Relaxed surfaces of DyBO3 (R-3c)

Miller indices refer to the conventional cell with roughly a = 5.0 Å, c = 16.6 Å. A slab's termination, or an adsorbate's site, needn't be the most stable one. Unless it was free, the lattice is the bulk crystal's, which may come from another functional.

A (10-14) slab (8 B, 8 Dy and 24 O atoms), relaxed in r2SCAN:
40
Lattice="4.9721 0 0 0 7.9766 0 0 0 25.9649" pbc="T T F"
O 3.85 0.055 7.919
O 1.122 4.043 7.919
O 1.242 0.462 8.366
O 3.73 4.451 8.366
B 4.87 0.686 8.558
Dy 2.494 2.421 8.559
B 0.102 4.674 8.558
Dy 2.478 6.409 8.559
O 4.502 1.726 9.439
O 0.47 5.714 9.439
O 1.977 2.813 10.649
O 2.995 6.801 10.649
B 2.461 3.814 11.467
B 2.511 7.803 11.467
O 1.164 0.012 11.618
Dy 0.015 2.036 11.591
O 3.808 4 11.618
Dy 4.957 6.024 11.591
O 3.403 0.547 12.229
O 1.569 4.535 12.229
O 0.917 2.12 13.736
O 4.055 6.108 13.736
O 3.65 2.656 14.347
O 1.322 6.644 14.347
Dy 2.501 0.631 14.374
Dy 2.471 4.619 14.374
B 0.025 2.841 14.498
B 4.947 6.829 14.498
O 0.509 3.842 15.316
O 4.463 7.831 15.316
O 2.016 0.941 16.526
O 2.956 4.929 16.526
Dy 0.008 0.246 17.406
B 2.384 1.981 17.406
Dy 4.964 4.235 17.406
B 2.588 5.969 17.406
O 3.728 2.205 17.599
O 1.244 6.193 17.599
O 1.364 2.612 18.046
O 3.608 6.6 18.046

A (10-17) slab (20 B, 20 Dy and 60 O atoms), relaxed in r2SCAN with the first 34 atoms held:
100
Lattice="9.9441 0 0 -2.486 11.4721 0 0 0 25.8452" pbc="T T F"
B 2.486 1.925 11.364
O 3.864 1.925 11.364
B 7.458 1.925 11.364
O 8.836 1.925 11.364
O 0.689 8.502 11.827
O 5.661 8.502 11.827
Dy 0 0 11.883
Dy 4.972 0 11.883
O 1.797 2.971 11.94
O 6.769 2.971 11.94
O -1.378 9.547 12.403
B 0 9.547 12.403
O 3.594 9.547 12.403
B 4.972 9.547 12.403
O -0.689 4.651 12.866
O 4.283 4.651 12.866
Dy 2.486 7.622 12.923
Dy 7.458 7.622 12.923
O 0.689 10.592 12.979
O 5.661 10.592 12.979
B 0 5.696 13.442
O 1.378 5.696 13.442
B 4.972 5.696 13.442
O 6.35 5.696 13.442
O 0.689 0.801 13.905
O 5.661 0.801 13.905
Dy 2.486 3.771 13.962
Dy 7.458 3.771 13.962
O -0.689 6.742 14.018
O 4.283 6.742 14.018
B 0 1.846 14.481
O 3.594 1.846 14.481
B 4.972 1.846 14.481
O 8.566 1.846 14.481
O 6.221 1.218 7.769
O 1.095 0.771 7.863
O 8.676 0.994 7.93
B 0.021 1.461 8.201
Dy 7.684 2.914 8.183
O 3.889 1.47 8.335
B 5.132 1.906 8.295
O 1.279 9.042 8.589
O -0.046 2.745 8.779
O 5.586 3.145 8.831
O 3.724 9.065 8.775
O 6.505 8.501 8.909
Dy 4.763 11.086 8.946
Dy 0.142 11.298 8.905
B 2.458 9.521 9.055
O -1.255 9.402 9.421
B 7.31 9.465 9.423
O 8.134 4.628 9.67
O 3.593 5.318 9.76
O 2.391 10.687 9.815
Dy 4.899 7.461 9.9
Dy 0.122 7.701 9.91
O 1.167 5.62 9.979
O 6.693 10.586 10.002
B 2.484 5.977 10.154
B 7.548 5.682 10.353
O 6.189 5.742 10.475
O 6.79 0.894 10.743
Dy 0.046 3.814 10.742
O 1.841 0.832 10.812
Dy 4.923 3.858 10.795
O 2.719 7.215 10.762
O 8.326 6.667 10.933
O 1.618 8.577 14.913
O 0.645 2.939 15.033
O 5.64 2.878 15.102
O 7.225 8.028 15.083
Dy -0.046 11.43 15.103
Dy 5.021 11.385 15.05
O 3.755 9.501 15.37
B 2.396 9.561 15.492
B 7.46 9.266 15.691
O 3.251 4.657 15.843
Dy -0.122 7.542 15.935
Dy 5.045 7.782 15.945
O -1.167 9.623 15.867
O 7.553 4.556 16.03
O 6.351 9.925 16.085
O 1.81 10.615 16.176
O 1.255 5.841 16.424
B 2.634 5.778 16.422
B 7.487 5.723 16.79
Dy -0.142 3.945 16.94
Dy 5.181 4.157 16.899
O 3.439 6.742 16.936
O 6.845 0.626 17.014
O 2.532 1.027 17.066
O 6.22 6.179 17.07
O -1.279 6.201 17.256
O 8.541 2.301 17.51
B 7.298 1.865 17.55
B 2.466 2.31 17.645
Dy 4.746 0.857 17.662
O 3.754 2.777 17.915
O 1.391 3 17.982
O 6.209 2.553 18.077
